Relaxed surfaces of Zr4AlN2 (P63/mmc)

Miller indices refer to the conventional cell with roughly a = 3.3 Å, c = 24.8 Å. A slab's termination, or an adsorbate's site, needn't be the most stable one. Unless it was free, the lattice is the bulk crystal's, which may come from another functional.

A (0001) slab (2 Al, 4 N and 8 Zr atoms), relaxed in RPBE:
14
Lattice="3.2812 0 0 -1.6406 2.8416 0 0 0 37.3788" pbc="T T F"
Zr 0 1.894 7.54
N 1.641 0.947 8.79
Zr 0 0 10.049
Al 0 1.894 12.404
Zr 0 0 14.756
N 1.641 0.947 15.996
Zr 0 1.894 17.308
Zr 1.641 0.947 20.071
N 0 1.894 21.383
Zr 0 0 22.623
Al 1.641 0.947 24.974
Zr 0 0 27.329
N 0 1.894 28.589
Zr 1.641 0.947 29.839

A (0001) slab with O added as an adsorbate (8 Al, 16 N, 1 O and 32 Zr atoms), relaxed in RPBE with the first 28 atoms held:
57
Lattice="6.5624 0 0 -3.2812 5.6832 0 0 0 37.3788" pbc="T T F"
Zr 0 1.894 6.29
Zr 3.281 1.894 6.29
Zr -1.641 4.736 6.29
Zr 1.641 4.736 6.29
N 1.641 0.947 7.54
N 4.922 0.947 7.54
N 0 3.789 7.54
N 3.281 3.789 7.54
Zr 0 0 8.799
Zr 3.281 0 8.799
Zr -1.641 2.842 8.799
Zr 1.641 2.842 8.799
Al 0 1.894 11.154
Al 3.281 1.894 11.154
Al -1.641 4.736 11.154
Al 1.641 4.736 11.154
Zr 0 0 13.506
Zr 3.281 0 13.506
Zr -1.641 2.842 13.506
Zr 1.641 2.842 13.506
N 1.641 0.947 14.746
N 4.922 0.947 14.746
N 0 3.789 14.746
N 3.281 3.789 14.746
Zr 0 1.894 16.058
Zr 3.281 1.894 16.058
Zr -1.641 4.736 16.058
Zr 1.641 4.736 16.058
Zr 1.641 0.947 18.831
Zr 4.922 0.947 18.831
Zr 0 3.789 18.831
Zr 3.281 3.789 18.833
N 0 1.894 20.138
N 3.281 1.894 20.139
N -1.64 4.736 20.139
N 1.64 4.736 20.139
Zr 0 0 21.374
Zr 3.281 0 21.375
Zr -1.641 2.842 21.374
Zr 1.641 2.842 21.374
Al 1.628 0.954 23.727
Al 4.934 0.954 23.727
Al 0 3.774 23.727
Al 3.281 3.789 23.731
Zr 0 0.016 26.08
Zr 3.281 0 26.058
Zr -1.627 2.834 26.08
Zr 1.627 2.834 26.08
N 0 1.894 27.338
N 3.281 1.872 27.34
N -1.622 4.747 27.34
N 1.622 4.747 27.34
Zr 3.281 3.789 28.516
Zr 1.685 0.922 28.661
Zr 4.877 0.922 28.661
Zr 0 3.84 28.661
O 3.282 0 29.742

A (0001) slab (8 Al, 16 N and 32 Zr atoms), relaxed in RPBE with the first 28 atoms held:
56
Lattice="6.5624 0 0 -3.2812 5.6832 0 0 0 37.3788" pbc="T T F"
Zr 0 1.894 6.29
Zr 3.281 1.894 6.29
Zr -1.641 4.736 6.29
Zr 1.641 4.736 6.29
N 1.641 0.947 7.54
N 4.922 0.947 7.54
N 0 3.789 7.54
N 3.281 3.789 7.54
Zr 0 0 8.799
Zr 3.281 0 8.799
Zr -1.641 2.842 8.799
Zr 1.641 2.842 8.799
Al 0 1.894 11.154
Al 3.281 1.894 11.154
Al -1.641 4.736 11.154
Al 1.641 4.736 11.154
Zr 0 0 13.506
Zr 3.281 0 13.506
Zr -1.641 2.842 13.506
Zr 1.641 2.842 13.506
N 1.641 0.947 14.746
N 4.922 0.947 14.746
N 0 3.789 14.746
N 3.281 3.789 14.746
Zr 0 1.894 16.058
Zr 3.281 1.894 16.058
Zr -1.641 4.736 16.058
Zr 1.641 4.736 16.058
Zr 1.641 0.947 18.833
Zr 4.922 0.947 18.833
Zr 0 3.789 18.833
Zr 3.281 3.789 18.833
N 0 1.894 20.14
N 3.281 1.895 20.139
N -1.641 4.736 20.139
N 1.641 4.736 20.139
Zr 0 0 21.378
Zr 3.281 0 21.378
Zr -1.641 2.842 21.378
Zr 1.641 2.842 21.378
Al 1.641 0.947 23.725
Al 4.921 0.947 23.725
Al 0 3.789 23.725
Al 3.281 3.789 23.726
Zr 0 0 26.078
Zr 3.281 0 26.077
Zr -1.64 2.842 26.078
Zr 1.64 2.842 26.078
N 0 1.894 27.333
N 3.281 1.894 27.333
N -1.641 4.736 27.333
N 1.641 4.736 27.333
Zr 1.64 0.947 28.59
Zr 4.922 0.947 28.59
Zr 0 3.789 28.59
Zr 3.281 3.789 28.59
